Relaxed structures: P4/nmm SrTiN2(001) on F-43m ZnS(110)

4 cells of SrTiN2(001) on 3 of ZnS(110), with [110] along [001]; the film is strained by +3.9% and −2.1% in the plane and −0.4% along its normal. The learned potential PET-MAD placed the film on the substrate, for up to three pairs of terminations. DFT then relaxed up to 6 Å on each side of the interface, with the rest of the substrate held and the rest of the film rigid, and the same atoms of each slab alone.

The interface (48 N, 30 S, 24 Sr, 24 Ti and 30 Zn atoms), relaxed in r2SCAN+rVV10:
156
Lattice="0 5.3705 0 -11.3925 0 0 0 0 53.76" pbc="T T F"
S -7.597 4.121 6.676
S -3.799 4.121 6.676
S -0.002 4.121 6.676
Zn -9.497 3.067 7.241
Zn -5.699 3.067 7.241
Zn -1.902 3.067 7.241
Zn -11.391 5.366 8.616
Zn -7.593 5.366 8.616
Zn -3.796 5.366 8.616
S -9.493 1.343 8.717
S -5.695 1.343 8.717
S -1.898 1.343 8.717
Zn -9.493 2.696 10.624
Zn -5.695 2.696 10.624
Zn -1.898 2.696 10.624
S -11.391 4.047 10.574
S -7.594 4.047 10.574
S -3.796 4.047 10.574
Zn -7.595 0 12.494
Zn -3.797 0 12.494
Zn 0 0 12.494
S -9.494 1.343 12.494
S -5.696 1.343 12.494
S -1.899 1.343 12.494
Zn -9.494 2.685 14.393
Zn -5.696 2.685 14.393
Zn -1.899 2.685 14.393
S -7.595 4.028 14.393
S -3.797 4.028 14.393
S 0 4.028 14.393
Zn -7.595 0 16.292
Zn -3.797 0 16.292
Zn 0 0 16.292
S -9.494 1.343 16.292
S -5.696 1.343 16.292
S -1.899 1.343 16.292
Zn -9.494 2.685 18.191
Zn -5.696 2.685 18.191
Zn -1.899 2.685 18.191
S -7.595 4.028 18.191
S -3.797 4.028 18.191
S 0 4.028 18.191
Zn -7.556 0.032 20.032
Zn -0.041 0.032 20.033
S -9.495 1.327 20.053
S -5.661 1.357 20.104
S -1.936 1.357 20.104
Zn -3.799 5.298 20.2
Zn -9.496 2.75 21.896
S -7.55 3.987 21.891
S -0.05 3.987 21.893
Zn -5.563 2.677 22.045
Zn -2.037 2.677 22.046
S -3.8 4.12 22.233
Zn -7.594 0.375 23.271
Zn -0.006 0.374 23.274
S -9.496 1.456 23.803
S -5.719 1.385 23.957
S -1.885 1.38 23.956
Zn -3.805 0.191 24.595
Sr -9.504 2.871 26.541
N -3.807 0.057 26.555
Sr -6.781 0.231 26.629
Sr -0.834 0.23 26.633
Sr -3.787 2.808 26.575
N -9.508 0.136 26.821
N -6.757 2.96 26.8
N -0.881 2.96 26.802
Ti -3.812 0.149 28.477
Ti -9.508 0.179 28.61
Ti -6.673 2.886 28.567
Ti -0.951 2.886 28.569
N -5.205 1.498 29.102
N -2.421 1.498 29.103
N -10.945 1.524 29.232
N -8.073 1.525 29.233
N -5.205 4.214 29.214
N -2.421 4.214 29.215
N -10.943 4.219 29.293
N -8.076 4.218 29.294
Ti -3.814 2.858 29.849
Ti -6.659 0.182 29.87
Ti -0.967 0.182 29.87
Ti -9.509 2.869 29.88
N -6.662 0.179 31.685
N -0.965 0.179 31.685
N -9.51 2.864 31.685
N -3.813 2.864 31.685
Sr -9.51 0.181 31.784
Sr -3.813 0.181 31.784
Sr -6.662 2.866 31.784
Sr -0.965 2.866 31.784
Sr -6.662 0.18 34.273
Sr -0.966 0.18 34.273
Sr -9.511 2.866 34.273
Sr -3.814 2.866 34.273
N -9.509 0.178 34.372
N -3.813 0.178 34.372
N -6.661 2.864 34.372
N -0.965 2.864 34.372
Ti -9.511 0.179 36.199
Ti -3.815 0.179 36.199
Ti -6.663 2.864 36.199
Ti -0.967 2.864 36.199
N -10.935 1.522 36.859
N -8.087 1.522 36.858
N -5.239 1.522 36.859
N -2.39 1.522 36.858
N -10.935 4.207 36.858
N -8.087 4.207 36.859
N -5.239 4.207 36.858
N -2.39 4.207 36.859
Ti -6.663 0.18 37.518
Ti -0.967 0.18 37.518
Ti -9.511 2.865 37.518
Ti -3.815 2.865 37.518
N -6.662 0.179 39.344
N -0.965 0.179 39.344
N -9.51 2.864 39.344
N -3.813 2.864 39.344
Sr -9.51 0.181 39.443
Sr -3.813 0.181 39.443
Sr -6.662 2.866 39.443
Sr -0.965 2.866 39.443
Sr -6.662 0.18 41.932
Sr -0.966 0.18 41.932
Sr -9.511 2.866 41.932
Sr -3.814 2.866 41.932
N -9.509 0.178 42.031
N -3.813 0.178 42.031
N -6.661 2.864 42.031
N -0.965 2.864 42.031
Ti -9.51 0.18 43.856
Ti -3.814 0.18 43.856
Ti -6.662 2.865 43.856
Ti -0.966 2.865 43.856
N -10.934 1.522 44.508
N -8.086 1.52 44.509
N -5.238 1.522 44.508
N -2.39 1.52 44.509
N -10.934 4.205 44.509
N -8.086 4.207 44.508
N -5.238 4.205 44.509
N -2.389 4.207 44.508
Ti -6.659 0.179 45.162
Ti -0.963 0.179 45.162
Ti -9.507 2.864 45.162
Ti -3.811 2.864 45.162
N -6.66 0.174 46.974
N -0.963 0.174 46.974
N -9.508 2.86 46.974
N -3.812 2.86 46.974
Sr -9.5 0.181 47.118
Sr -3.803 0.181 47.118
Sr -6.652 2.866 47.118
Sr -0.955 2.866 47.118

The strained slab of P4/nmm SrTiN2(001) alone (48 N, 24 Sr and 24 Ti atoms), relaxed in r2SCAN+rVV10:
96
Lattice="0 5.3705 0 -11.3925 0 0 0 0 33.6" pbc="T T F"
Sr -6.649 0.171 6.571
Sr -0.953 0.171 6.571
Sr -9.497 2.856 6.572
Sr -3.801 2.856 6.571
N -9.512 0.171 6.685
N -3.816 0.171 6.685
N -6.664 2.856 6.685
N -0.969 2.856 6.685
Ti -9.51 0.172 8.492
Ti -3.814 0.172 8.493
Ti -6.662 2.855 8.492
Ti -0.966 2.855 8.492
N -10.936 1.513 9.15
N -8.088 1.514 9.151
N -5.239 1.513 9.151
N -2.391 1.513 9.151
N -10.936 4.199 9.151
N -8.088 4.198 9.151
N -5.239 4.199 9.152
N -2.391 4.198 9.152
Ti -6.664 0.17 9.811
Ti -0.968 0.17 9.811
Ti -9.512 2.857 9.811
Ti -3.816 2.857 9.811
N -6.664 0.17 11.628
N -0.968 0.17 11.628
N -9.512 2.856 11.628
N -3.816 2.856 11.628
Sr -9.512 0.172 11.727
Sr -3.816 0.172 11.727
Sr -6.664 2.857 11.727
Sr -0.968 2.857 11.727
Sr -6.665 0.171 14.216
Sr -0.969 0.171 14.216
Sr -9.513 2.857 14.216
Sr -3.817 2.857 14.216
N -9.512 0.17 14.315
N -3.816 0.17 14.315
N -6.664 2.855 14.315
N -0.968 2.855 14.315
Ti -9.514 0.17 16.142
Ti -3.818 0.17 16.142
Ti -6.666 2.856 16.142
Ti -0.97 2.856 16.142
N -10.938 1.513 16.802
N -8.089 1.513 16.801
N -5.241 1.513 16.802
N -2.393 1.513 16.801
N -10.938 4.198 16.801
N -8.089 4.198 16.802
N -5.241 4.198 16.801
N -2.393 4.198 16.802
Ti -6.666 0.171 17.461
Ti -0.969 0.171 17.461
Ti -9.514 2.856 17.461
Ti -3.817 2.856 17.461
N -6.664 0.17 19.287
N -0.968 0.17 19.287
N -9.512 2.856 19.287
N -3.816 2.856 19.287
Sr -9.512 0.172 19.386
Sr -3.816 0.172 19.386
Sr -6.664 2.857 19.386
Sr -0.968 2.857 19.386
Sr -6.665 0.171 21.875
Sr -0.969 0.171 21.875
Sr -9.513 2.857 21.875
Sr -3.817 2.857 21.875
N -9.512 0.17 21.974
N -3.816 0.17 21.974
N -6.664 2.855 21.974
N -0.968 2.855 21.974
Ti -9.513 0.171 23.799
Ti -3.817 0.171 23.799
Ti -6.665 2.856 23.799
Ti -0.969 2.856 23.799
N -10.937 1.513 24.451
N -8.089 1.511 24.452
N -5.24 1.513 24.451
N -2.393 1.511 24.452
N -10.937 4.196 24.452
N -8.088 4.198 24.451
N -5.241 4.196 24.452
N -2.392 4.198 24.451
Ti -6.662 0.17 25.105
Ti -0.965 0.17 25.105
Ti -9.51 2.856 25.105
Ti -3.813 2.856 25.105
N -6.662 0.166 26.917
N -0.966 0.166 26.917
N -9.511 2.851 26.917
N -3.814 2.851 26.917
Sr -9.502 0.172 27.061
Sr -3.806 0.172 27.061
Sr -6.654 2.857 27.061
Sr -0.958 2.857 27.061
